Relaxed point defects in Zr3Al (I4/mmm)

Each is one defect in a periodic cell, named by the atoms that it adds and removes. Nearby atoms may have rearranged, and its site needn't be the most stable one. Unless it was free, the lattice is the bulk crystal's, which may come from another functional.

One Zr vacancy (Al12Zr35), relaxed in r2SCAN:
47
Lattice="6.4426 6.4426 4.5926 6.4426 -6.4426 -4.5926 8.5902 4.2951 -9.1853" pbc="T T T"
Zr 13.024 -2.01 -11.487
Al 10.793 -2.122 -9.203
Zr 12.981 0.028 -9.168
Al 10.769 2.182 -9.175
Zr 17.172 4.298 -9.173
Al 15.034 2.213 -9.084
Zr 8.605 -2.15 -6.923
Zr 10.774 -0.005 -6.921
Zr 8.585 2.136 -6.924
Zr 12.847 2.206 -6.86
Zr 17.226 2.214 -6.867
Zr 10.606 4.423 -6.898
Zr 12.879 6.453 -6.852
Zr 17.186 6.457 -6.853
Zr 15.047 0.032 -6.838
Zr 15.033 4.321 -6.838
Al 8.64 -4.311 -4.685
Zr 6.448 -6.369 -4.61
Zr 6.444 -2.271 -4.611
Zr 10.718 -2.169 -4.588
Al 8.569 -0.054 -4.604
Al 12.88 -0.011 -4.587
Zr 10.698 2.134 -4.611
Zr 6.469 2.154 -4.623
Zr 15.047 2.159 -4.591
Al 12.832 4.312 -4.607
Zr 10.642 6.461 -4.579
Zr 15.03 6.457 -4.581
Al 12.855 8.616 -4.578
Al 8.588 4.259 -4.536
Zr 12.888 2.122 -2.351
Zr 4.434 -2.284 -2.281
Zr 8.458 -2.278 -2.293
Zr 6.431 -0.026 -2.321
Zr 10.68 -0.042 -2.309
Zr 8.549 2.106 -2.306
Zr 4.333 2.154 -2.339
Zr 6.465 4.3 -2.297
Zr 10.702 4.257 -2.309
Zr 12.837 6.399 -2.3
Al 10.688 2.129 -0.08
Zr 4.303 0.012 0.006
Al 6.442 2.149 0.014
Zr 8.609 4.279 0.014
Al 10.764 6.399 0.009
Zr 6.439 4.335 2.336
Zr 8.659 6.4 2.281

One Al vacancy (Al11Zr36), relaxed in r2SCAN:
47
Lattice="6.4426 6.4426 4.5926 6.4426 -6.4426 -4.5926 8.5902 4.2951 -9.1853" pbc="T T T"
Zr 12.86 -2.149 -11.516
Zr 15.032 0.016 -11.52
Al 10.771 -2.147 -9.185
Zr 12.862 0.019 -9.185
Al 10.746 2.136 -9.192
Al 15.033 2.111 -9.187
Zr 12.883 4.293 -9.185
Zr 8.59 -2.147 -6.893
Zr 10.738 0.006 -6.886
Zr 8.59 2.123 -6.938
Zr 12.885 2.142 -6.892
Zr 17.183 2.143 -6.889
Zr 10.764 4.29 -6.928
Zr 15.033 4.295 -6.885
Zr 12.88 6.439 -6.898
Zr 17.184 6.44 -6.899
Zr 15.033 0.024 -6.84
Al 8.59 -4.296 -4.595
Zr 6.444 -2.153 -4.593
Zr 10.74 -2.145 -4.593
Al 8.59 0.037 -4.591
Al 12.877 0.011 -4.586
Zr 6.422 2.131 -4.593
Zr 10.761 2.128 -4.593
Zr 15.033 2.154 -4.592
Al 12.852 4.294 -4.593
Zr 15.032 6.436 -4.593
Zr 10.758 6.459 -4.593
Al 12.875 8.579 -4.596
Zr 15.034 10.722 -4.592
Zr 4.298 -2.154 -2.299
Zr 8.586 -2.157 -2.295
Zr 6.447 0.01 -2.298
Zr 10.735 0.006 -2.293
Zr 8.591 2.131 -2.257
Zr 12.881 2.15 -2.287
Zr 4.3 2.151 -2.288
Zr 6.416 4.3 -2.258
Zr 10.763 4.296 -2.262
Zr 12.883 6.447 -2.296
Zr 8.589 0.005 0
Al 6.443 2.149 0.002
Al 10.738 2.148 0
Zr 8.589 4.311 -0.001
Al 10.748 6.454 0.003
Zr 6.44 4.293 2.298
Zr 8.593 6.444 2.295
